Relaxed structures from a DFT study of the etch step (*N)2(*NH)Si(CF3) + H2O(g) → (*N)2Si(CF3)(OH) + *NH2 (H2O breaking the Si-N back bond (to *NH)) on β-Si3N4(0001) with 6.0 NH2 and 6.0 NH per nm²

They can include metastable forms and reference structures, such as a clean host or a free molecule. Learned potentials proposed many of the starting structures, and made any amorphous part.

A slab (CF3H45N68OSi45), relaxed in r2SCAN+rVV10 with the first 60 atoms held:
163
Lattice="13.1581 0 0 -6.5791 11.3953 0 0 0 25" pbc="T T F"
H 10.907 0.976 6
H 6.859 1.361 6
H 1.971 1.461 6
H 4.328 4.775 6
H 0.28 5.159 6
H 8.55 5.26 6
H -2.251 8.573 6
H 6.859 8.958 6
H 1.971 9.058 6
H 4.546 1.866 6.36
H -0.657 2.727 6.36
H 9.269 3.005 6.359
H -2.033 5.664 6.36
H 5.922 6.525 6.36
H 2.689 6.803 6.359
H 4.546 9.463 6.36
H -0.657 10.323 6.36
H -3.89 10.602 6.359
N 8.772 0 7.197
Si 10.487 0.212 7.197
Si 7.731 1.379 7.197
Si 1.52 2.207 7.197
N -0.203 2.392 7.197
N 4.609 2.426 7.197
N 8.752 2.779 7.197
N 2.193 3.798 7.197
Si 3.908 4.011 7.197
Si 1.152 5.177 7.197
Si 8.099 6.006 7.197
N -1.97 6.225 7.197
N 6.376 6.191 7.197
N 2.173 6.577 7.197
N -4.386 7.597 7.197
Si -2.672 7.809 7.197
Si 7.731 8.975 7.197
Si 1.52 9.804 7.197
N -0.203 9.989 7.197
N 4.609 10.023 7.197
N -4.406 10.375 7.197
N 4.386 0 8.649
N 10.985 1.02 8.649
N 1.97 1.372 8.649
N 6.783 1.406 8.649
Si 5.059 1.591 8.649
Si -1.152 2.42 8.649
Si 9.251 3.586 8.649
N -2.193 3.799 8.649
N 4.406 4.818 8.649
N 0.203 5.205 8.649
N 8.549 5.171 8.649
Si -1.52 5.389 8.649
Si 5.427 6.218 8.649
Si 2.672 7.384 8.649
N 4.386 7.597 8.649
N -2.173 8.617 8.649
N 1.97 8.969 8.649
N 6.782 9.003 8.649
Si 5.059 9.188 8.649
Si -1.152 10.017 8.649
Si -3.908 11.183 8.649
N 8.76 0.001 10.139
Si 10.486 0.203 10.103
Si 7.725 1.392 10.105
N -0.213 2.372 10.114
N 4.614 2.414 10.087
N 8.734 2.794 10.087
Si 3.913 4.003 10.094
Si 1.158 5.175 10.107
Si 8.084 6.012 10.097
N -1.951 6.224 10.086
N 6.364 6.212 10.083
N 2.18 6.582 10.09
N -4.385 7.597 10.13
Si -2.664 7.795 10.098
Si 7.732 8.978 10.097
Si 1.512 9.797 10.104
N -0.212 9.975 10.092
N 4.611 10.013 10.092
N -4.403 10.376 10.081
Si 1.529 2.19 10.179
N 2.203 3.795 10.154
Si 5.045 1.546 11.511
Si -1.222 2.448 11.541
Si 9.218 3.618 11.537
N 4.453 4.812 11.534
Si -1.499 5.388 11.54
Si 5.43 6.241 11.541
Si -1.147 9.964 11.549
Si -3.887 11.171 11.518
N 10.97 1.007 11.559
N 2.097 1.384 11.619
N 6.768 1.443 11.57
N 10.913 3.837 11.554
N 0.216 5.185 11.557
N 8.498 5.18 11.554
Si 2.654 7.376 11.561
N 4.374 7.604 11.65
N -2.167 8.58 11.557
N 1.945 8.958 11.561
N 6.79 9.017 11.552
Si 5.065 9.191 11.555
N -2.169 11.348 11.624
N 4.35 2.372 12.906
N 8.746 2.734 12.928
N -1.994 6.243 12.932
N 6.437 6.278 12.917
N 2.171 6.444 12.911
N -0.156 9.988 12.939
N 4.558 10.062 12.934
N -4.371 10.281 12.91
Si 10.462 0.235 13.028
Si 7.727 1.369 13.02
N -0.404 2.641 12.985
Si 3.929 4.124 13.01
Si 1.133 5.06 13.038
Si 8.121 6.01 13.021
Si -2.665 7.803 13.027
Si 7.729 8.932 13.006
Si 1.539 9.791 13.024
N 2.262 3.769 13.249
N -4.37 7.589 13.184
N 2.17 11.387 13.172
Si 2.403 2.044 13.349
H 0.053 1.862 13.448
H 9.507 2.689 13.607
H -0.808 3.286 13.648
H 2.878 6.48 13.643
H 6.098 6.959 13.596
H 4.176 9.426 13.633
H -3.63 10.242 13.612
H 1.344 0.131 13.678
H 4.938 2.065 13.692
H -2.331 5.612 13.655
H -0.601 10.525 13.674
O 1.257 1.032 14.074
N 6.711 1.464 14.415
N 4.502 4.943 14.386
H 5.466 5.238 14.415
N 8.658 5.175 14.429
N -2.227 8.695 14.438
N 6.737 8.916 14.417
N 2.094 8.952 14.423
N 10.832 1.087 14.483
N 0.182 5.106 14.473
H 6.091 9.685 14.531
H 8.395 4.213 14.571
H 1.781 8.004 14.575
H 11.786 1.284 14.745
H -0.351 5.934 14.687
H -1.249 8.805 14.658
H 6.56 2.362 14.852
H 6.769 0.758 15.133
H 10.307 0.756 15.281
C 3.151 1.829 15.268
H 4.182 4.568 15.266
H 0.611 4.7 15.292
H 8.64 5.706 15.287
H -2.766 8.489 15.266
H 7.247 8.755 15.275
H 2.127 9.478 15.283
F 3.437 0.51 15.537
F 4.308 2.476 15.707
F 2.229 2.209 16.195

A slab (CF3H45N68OSi45), relaxed in r2SCAN+rVV10 with the first 60 atoms held:
163
Lattice="13.1581 0 0 -6.5791 11.3953 0 0 0 25" pbc="T T F"
H 10.907 0.976 6
H 6.859 1.361 6
H 1.971 1.461 6
H 4.328 4.775 6
H 0.28 5.159 6
H 8.55 5.26 6
H -2.251 8.573 6
H 6.859 8.958 6
H 1.971 9.058 6
H 4.546 1.866 6.36
H -0.657 2.727 6.36
H 9.269 3.005 6.359
H -2.033 5.664 6.36
H 5.922 6.525 6.36
H 2.689 6.803 6.359
H 4.546 9.463 6.36
H -0.657 10.323 6.36
H -3.89 10.602 6.359
N 8.772 0 7.197
Si 10.487 0.212 7.197
Si 7.731 1.379 7.197
Si 1.52 2.207 7.197
N -0.203 2.392 7.197
N 4.609 2.426 7.197
N 8.752 2.779 7.197
N 2.193 3.798 7.197
Si 3.908 4.011 7.197
Si 1.152 5.177 7.197
Si 8.099 6.006 7.197
N -1.97 6.225 7.197
N 6.376 6.191 7.197
N 2.173 6.577 7.197
N -4.386 7.597 7.197
Si -2.672 7.809 7.197
Si 7.731 8.975 7.197
Si 1.52 9.804 7.197
N -0.203 9.989 7.197
N 4.609 10.023 7.197
N -4.406 10.375 7.197
N 4.386 0 8.649
N 10.985 1.02 8.649
N 1.97 1.372 8.649
N 6.783 1.406 8.649
Si 5.059 1.591 8.649
Si -1.152 2.42 8.649
Si 9.251 3.586 8.649
N -2.193 3.799 8.649
N 4.406 4.818 8.649
N 0.203 5.205 8.649
N 8.549 5.171 8.649
Si -1.52 5.389 8.649
Si 5.427 6.218 8.649
Si 2.672 7.384 8.649
N 4.386 7.597 8.649
N -2.173 8.617 8.649
N 1.97 8.969 8.649
N 6.782 9.003 8.649
Si 5.059 9.188 8.649
Si -1.152 10.017 8.649
Si -3.908 11.183 8.649
N 8.77 0 10.146
Si 10.496 0.205 10.11
Si 7.727 1.387 10.103
N -0.205 2.375 10.12
N 4.616 2.413 10.086
N 8.728 2.793 10.085
N 2.204 3.794 10.15
Si 3.914 4.003 10.093
Si 1.156 5.174 10.105
Si 8.082 6.012 10.098
N -1.961 6.229 10.085
N 6.361 6.211 10.084
N 2.178 6.58 10.091
N 8.769 7.597 10.118
Si -2.672 7.803 10.095
Si 7.729 8.975 10.096
Si 1.517 9.795 10.107
N -0.208 9.976 10.092
N 4.613 10.01 10.097
N -4.407 10.375 10.079
Si 1.537 2.19 10.173
Si 5.05 1.542 11.508
Si -1.219 2.47 11.537
Si 9.206 3.624 11.531
N 10.898 3.836 11.517
N 4.447 4.81 11.534
N 0.207 5.172 11.544
Si -1.511 5.389 11.533
Si 5.431 6.235 11.545
N -2.194 8.602 11.548
N 6.787 9.006 11.55
Si -1.149 9.963 11.546
Si -3.886 11.159 11.517
N 10.995 1.011 11.571
N 2.102 1.377 11.61
N 6.772 1.433 11.568
N 8.5 5.187 11.554
Si 2.643 7.361 11.573
N 1.948 8.953 11.565
Si 5.064 9.179 11.558
N -2.17 11.347 11.624
N 4.366 7.593 11.664
N 4.365 2.365 12.903
N 8.746 2.73 12.925
N -1.974 6.247 12.929
N 6.435 6.252 12.919
N 2.139 6.421 12.925
N -0.152 9.98 12.935
N 4.571 10.058 12.938
N -4.396 10.294 12.915
Si 10.471 0.226 13.028
Si 7.728 1.364 13.019
N -0.446 2.804 13.022
Si 3.934 4.106 13.004
Si 1.115 5.006 13.024
Si 8.122 6.01 13.039
Si -2.657 7.795 13.02
Si 7.729 8.922 13.005
Si 1.543 9.791 13.025
N 2.267 3.739 13.224
N -4.36 7.588 13.152
N 2.179 11.387 13.171
Si 2.405 2.019 13.328
H 0.021 2.029 13.494
H 1.24 0.173 13.639
H 9.501 2.697 13.608
H -1.153 3.186 13.638
H 2.877 6.417 13.63
H 6.086 6.907 13.617
H 4.198 9.425 13.643
H -3.675 10.278 13.638
H 4.97 2.072 13.684
H -0.634 10.422 13.708
H -1.482 5.884 13.75
O 1.171 1.078 14.023
N 6.722 1.489 14.416
N 4.482 4.921 14.395
N -2.209 8.658 14.446
N 6.747 8.875 14.418
N 2.104 8.959 14.423
N 10.881 1.079 14.479
H 8.322 4.219 14.53
N 0.189 5.193 14.496
H 5.449 5.202 14.464
N 8.466 5.218 14.523
H 1.854 7.991 14.552
H 6.127 9.649 14.603
H -1.233 8.705 14.698
H 11.853 1.138 14.754
H 6.651 2.375 14.895
H 9.368 5.423 14.929
H 0.462 6.006 15.033
H 6.64 0.739 15.083
H 0.221 4.384 15.103
C 3.132 1.744 15.228
H 10.322 0.788 15.27
H 4.132 4.545 15.264
H -2.78 8.463 15.256
H 7.226 8.577 15.257
H 2.145 9.468 15.293
F 3.403 0.415 15.465
F 4.287 2.376 15.669
F 2.213 2.111 16.161

A slab (CF3H45N68OSi45), relaxed in r2SCAN+rVV10 with the first 60 atoms held:
163
Lattice="13.1581 0 0 -6.5791 11.3953 0 0 0 25" pbc="T T F"
H 10.907 0.976 6
H 6.859 1.361 6
H 1.971 1.461 6
H 4.328 4.775 6
H 0.28 5.159 6
H 8.55 5.26 6
H -2.251 8.573 6
H 6.859 8.958 6
H 1.971 9.058 6
H 4.546 1.866 6.36
H -0.657 2.727 6.36
H 9.269 3.005 6.359
H -2.033 5.664 6.36
H 5.922 6.525 6.36
H 2.689 6.803 6.359
H 4.546 9.463 6.36
H -0.657 10.323 6.36
H -3.89 10.602 6.359
N 8.772 0 7.197
Si 10.487 0.212 7.197
Si 7.731 1.379 7.197
Si 1.52 2.207 7.197
N -0.203 2.392 7.197
N 4.609 2.426 7.197
N 8.752 2.779 7.197
N 2.193 3.798 7.197
Si 3.908 4.011 7.197
Si 1.152 5.177 7.197
Si 8.099 6.006 7.197
N -1.97 6.225 7.197
N 6.376 6.191 7.197
N 2.173 6.577 7.197
N -4.386 7.597 7.197
Si -2.672 7.809 7.197
Si 7.731 8.975 7.197
Si 1.52 9.804 7.197
N -0.203 9.989 7.197
N 4.609 10.023 7.197
N -4.406 10.375 7.197
N 4.386 0 8.649
N 10.985 1.02 8.649
N 1.97 1.372 8.649
N 6.783 1.406 8.649
Si 5.059 1.591 8.649
Si -1.152 2.42 8.649
Si 9.251 3.586 8.649
N -2.193 3.799 8.649
N 4.406 4.818 8.649
N 0.203 5.205 8.649
N 8.549 5.171 8.649
Si -1.52 5.389 8.649
Si 5.427 6.218 8.649
Si 2.672 7.384 8.649
N 4.386 7.597 8.649
N -2.173 8.617 8.649
N 1.97 8.969 8.649
N 6.782 9.003 8.649
Si 5.059 9.188 8.649
Si -1.152 10.017 8.649
Si -3.908 11.183 8.649
N 8.762 0 10.126
Si 10.483 0.202 10.097
Si 7.727 1.387 10.098
N -0.214 2.373 10.117
N 4.608 2.424 10.077
N 8.739 2.789 10.089
Si 3.909 4.008 10.09
Si 1.152 5.174 10.11
Si 8.087 6.011 10.094
N -1.947 6.227 10.095
N 6.368 6.212 10.078
N 2.178 6.577 10.089
N -4.382 7.596 10.122
Si -2.663 7.803 10.103
Si 7.729 8.975 10.094
Si 1.514 9.796 10.1
N -0.209 9.98 10.094
N 4.614 10.016 10.09
N -4.409 10.378 10.088
Si 1.528 2.184 10.192
N 2.198 3.792 10.168
N 10.963 1.013 11.549
N 6.759 1.427 11.549
Si 5.04 1.549 11.49
Si -1.232 2.45 11.538
N 4.452 4.826 11.522
N 8.49 5.167 11.549
Si 5.433 6.251 11.533
N 1.975 8.965 11.547
N 6.779 8.984 11.538
Si -3.887 11.153 11.54
Si 9.204 3.603 11.551
N 10.905 3.841 11.587
N 0.211 5.181 11.568
Si -1.509 5.4 11.561
Si 2.658 7.381 11.553
N 4.374 7.606 11.647
N -2.18 8.602 11.562
Si 5.065 9.192 11.551
Si -1.145 9.987 11.555
N -2.175 11.366 11.578
N 2.095 1.381 11.658
N 4.364 2.392 12.896
N 8.712 2.72 12.944
N 6.423 6.262 12.921
N 2.177 6.452 12.909
N -0.163 10.004 12.946
N 4.568 10.067 12.935
N -4.317 10.232 12.915
Si 10.449 0.231 13.008
Si 7.697 1.339 13.007
N -0.397 2.582 12.976
Si 3.949 4.151 13.001
Si 1.149 5.068 13.033
Si 8.107 6.002 13.008
N -1.999 6.265 12.963
Si -2.697 7.83 13.026
Si 7.734 8.937 12.988
Si 1.521 9.786 13.009
N 8.764 7.574 13.134
N 2.167 11.376 13.127
Si 2.476 2.069 13.326
N 2.286 3.784 13.265
H 0.061 1.783 13.384
H 5.043 2.132 13.646
H 9.488 2.642 13.604
H -2.435 5.625 13.627
H 2.886 6.498 13.639
H 6.094 6.956 13.591
H 4.173 9.433 13.629
H -0.68 3.269 13.659
H -0.701 9.624 13.735
H -4.505 10.863 13.69
O 1.33 1.043 14.087
N 6.633 1.465 14.364
N 4.505 4.963 14.388
H 5.475 5.232 14.44
N 8.668 5.181 14.417
N 2.066 8.948 14.417
N 6.76 8.942 14.41
N 10.778 1.099 14.468
N 0.179 5.078 14.459
H 1.734 8.003 14.549
N -2.12 8.633 14.458
H 6.099 9.699 14.521
H 8.407 4.217 14.555
H -0.45 5.856 14.587
H 11.709 1.397 14.705
H 6.277 0.612 14.773
H -2.714 9.363 14.828
H 1.286 1.172 15.04
H 6.849 2.138 15.085
H -1.81 8.024 15.202
H 10.292 0.73 15.273
C 3.323 1.792 15.276
H 4.159 4.591 15.259
H 0.663 4.831 15.31
H 8.629 5.715 15.273
H 7.263 8.758 15.267
H 1.992 9.479 15.274
F 3.76 0.485 15.405
F 4.361 2.524 15.777
F 2.363 1.915 16.288

A slab (CF3H45N68OSi45), relaxed in r2SCAN+rVV10 with the first 60 atoms held:
163
Lattice="13.1581 0 0 -6.5791 11.3953 0 0 0 25" pbc="T T F"
H 10.907 0.976 6
H 6.859 1.361 6
H 1.971 1.461 6
H 4.328 4.775 6
H 0.28 5.159 6
H 8.55 5.26 6
H -2.251 8.573 6
H 6.859 8.958 6
H 1.971 9.058 6
H 4.546 1.866 6.36
H -0.657 2.727 6.36
H 9.268 3.005 6.359
H -2.033 5.664 6.36
H 5.922 6.525 6.36
H 2.69 6.803 6.359
H 4.546 9.463 6.36
H -0.657 10.323 6.36
H -3.89 10.602 6.359
N 8.772 0 7.197
Si 10.487 0.212 7.197
Si 7.731 1.378 7.197
Si 1.52 2.207 7.197
N -0.203 2.392 7.197
N 4.609 2.426 7.197
N 8.752 2.779 7.197
N 2.193 3.798 7.197
Si 3.908 4.011 7.197
Si 1.152 5.177 7.197
Si 8.099 6.006 7.197
N -1.97 6.225 7.197
N 6.376 6.19 7.197
N 2.173 6.577 7.197
N -4.386 7.597 7.197
Si -2.672 7.809 7.197
Si 7.731 8.975 7.197
Si 1.52 9.804 7.197
N -0.203 9.989 7.197
N 4.609 10.023 7.197
N -4.406 10.375 7.197
N 4.386 0 8.649
N 10.985 1.02 8.649
N 1.97 1.372 8.649
N 6.782 1.406 8.649
Si 5.059 1.591 8.649
Si -1.152 2.42 8.649
Si 9.251 3.586 8.649
N -2.193 3.798 8.649
N 4.406 4.818 8.649
N 0.203 5.205 8.649
N 8.549 5.171 8.649
Si -1.52 5.39 8.649
Si 5.427 6.218 8.649
Si 2.672 7.384 8.649
N 4.386 7.597 8.649
N -2.173 8.617 8.649
N 1.97 8.969 8.649
N 6.782 9.003 8.649
Si 5.059 9.188 8.649
Si -1.152 10.017 8.649
Si -3.908 11.183 8.649
N 8.76 0.001 10.139
Si 10.485 0.204 10.103
Si 7.724 1.392 10.105
N -0.213 2.372 10.115
N 4.614 2.414 10.087
N 8.734 2.794 10.088
Si 3.913 4.003 10.094
Si 1.157 5.175 10.107
Si 8.084 6.012 10.097
N -1.952 6.224 10.087
N 6.364 6.212 10.083
N 2.18 6.582 10.09
N -4.385 7.597 10.13
Si -2.665 7.795 10.098
Si 7.732 8.979 10.097
Si 1.512 9.797 10.104
N -0.212 9.976 10.092
N 4.611 10.013 10.093
N -4.404 10.377 10.081
Si 1.529 2.19 10.18
N 2.203 3.795 10.154
Si 5.044 1.546 11.511
Si -1.222 2.448 11.541
Si 9.216 3.617 11.538
N 4.452 4.813 11.534
Si -1.5 5.388 11.541
Si 5.43 6.242 11.541
Si -1.148 9.965 11.548
Si -3.887 11.172 11.518
N 10.97 1.007 11.559
N 2.098 1.385 11.62
N 6.768 1.441 11.569
N 10.912 3.836 11.556
N 0.216 5.185 11.557
N 8.498 5.179 11.554
Si 2.654 7.376 11.561
N -2.169 8.581 11.557
N 1.946 8.959 11.561
N 6.789 9.017 11.552
Si 5.065 9.192 11.555
N -2.17 11.348 11.625
N 4.374 7.605 11.651
N 4.351 2.373 12.906
N 8.743 2.734 12.93
N -1.994 6.243 12.933
N 6.437 6.278 12.918
N 2.171 6.445 12.912
N -0.156 9.985 12.938
N 4.559 10.063 12.935
N -4.372 10.282 12.91
Si 10.46 0.236 13.028
Si 7.725 1.368 13.021
N -0.405 2.638 12.986
Si 3.929 4.125 13.009
Si 1.133 5.06 13.038
Si 8.121 6.01 13.022
Si -2.666 7.803 13.026
Si 7.729 8.933 13.007
Si 1.539 9.791 13.024
N -4.371 7.59 13.184
N 2.169 11.387 13.169
N 2.262 3.769 13.25
H 0.055 1.861 13.448
Si 2.407 2.044 13.351
H 9.507 2.682 13.605
H -0.801 3.288 13.648
H 2.878 6.48 13.643
H 6.097 6.959 13.596
H 4.177 9.427 13.634
H -3.634 10.248 13.615
H 1.342 0.134 13.676
H 4.95 2.075 13.689
H -2.336 5.612 13.653
H -0.615 10.489 13.687
O 1.261 1.033 14.075
N 6.71 1.478 14.414
N 4.502 4.944 14.386
H 5.467 5.236 14.416
N 8.66 5.176 14.428
N -2.224 8.691 14.44
N 6.737 8.916 14.417
N 2.092 8.953 14.425
N 10.828 1.089 14.482
N 0.182 5.105 14.472
H 6.092 9.685 14.534
H 8.407 4.211 14.566
H 1.781 8.005 14.579
H 11.78 1.292 14.743
H -0.358 5.93 14.682
H -1.246 8.775 14.671
H 6.595 2.373 14.869
H 6.695 0.749 15.109
H 10.303 0.759 15.28
C 3.161 1.822 15.266
H 4.182 4.566 15.265
H 0.611 4.704 15.293
H 8.644 5.703 15.288
H -2.774 8.492 15.263
H 7.245 8.748 15.275
H 2.126 9.481 15.284
F 3.465 0.5 15.512
F 4.311 2.476 15.708
F 2.241 2.175 16.204
